LaZnSn2Si (I4mm)

This crystal was modelled from LaZnAl2Si (I4mm; itself a constructed crystal) by replacing Al by Sn.

We optimised the atoms and lattice with plane-wave r2SCAN in our DFT code, keeping the symmetry. For comparison we relaxed it with PBEsol (our DFT code).

Computing times, on virtual CPUs of a shared AMD EPYC server
Method | k-points | One run
r2SCAN (our DFT code) | 9×9×9 | 61 s on 1 CPU
PBEsol (our DFT code) | 9×9×9 | 29 s on 1 CPU
r2SCAN+SOC (our DFT code) | 9×9×9 | 2.7 min on 1 CPU
r2SCAN-L (VASP) | 9×9×9 | not given
HSE06 (our DFT code) | 7×7×7 | 53 s on 4 CPUs
One run is the wall time to compute the 5-atom cell from scratch, at fixed geometry with those k-points, plus any analysis of its bands, orbitals and charges, which differs between methods.

The cell's proportions changed by 35% as it relaxed. A machine-learned potential finds that this structure, once disturbed, distorts and gains at least 36 meV per atom. The plasma energy is the unscreened one, from the bands' slopes on the Fermi surface, which was sampled on a fine grid of its own, and not on the k-mesh. It is not the plasmon's energy, which is shifted by transitions between bands. Among metals that have been measured, Drude fits to optical data mostly come within 10% of such values for simple and noble metals. They are up to about 40% lower for transition metals and their compounds, and lower still for strongly correlated ones. The mean over directions is a root mean square, and can be far from the value in any one direction: here the values in the basal plane and along c differ by a factor of up to 3.1. The product ρλ of resistivity and mean free path follows from the Fermi surface alone, which was sampled on a fine grid of its own, and not on the k-mesh. It assumes one mean free path λ for all electrons, and gives neither ρ nor λ by itself. The smaller it is, the less resistivity a thin film's or wire's surfaces add. As a guide to real films it is rough: among metals that have been measured, fits to resistivity against thickness match it for some, and are larger for most, at times tenfold. The mean over directions is a harmonic one, and can be far from the value in any one direction: here the values in the basal plane and along c differ by a factor of up to 7.4.

{"space_group": "I4mm (No. 107)", "abc_angstrom": [5.026, 5.026, 9.524], "angles": [90, 90, 90], "sites": [["Sn", "4b", 0, 0.5, 0.2579], ["Si", "2a", 0, 0, 0.3774], ["Zn", "2a", 0, 0, 0.6307], ["La", "2a", 0, 0, 0.0084]]}

Formation energy (eV/atom): r2SCAN gives −0.268, PBEsol gives −0.304
Volume per atom (Å³): r2SCAN gives 24.06, PBEsol gives 23.33
Drude plasma energy (mean over directions), in eV: r2SCAN gives 5.69, PBEsol gives 5.60
Resistivity times mean free path, ρλ (mean over directions), in 10⁻¹⁶ Ω m²: r2SCAN gives 14.7, PBEsol gives 14.1

It has no band gap in r2SCAN. It has none in HSE06 either.

At 0 K, PBEsol finds almost no stiffness against one strain.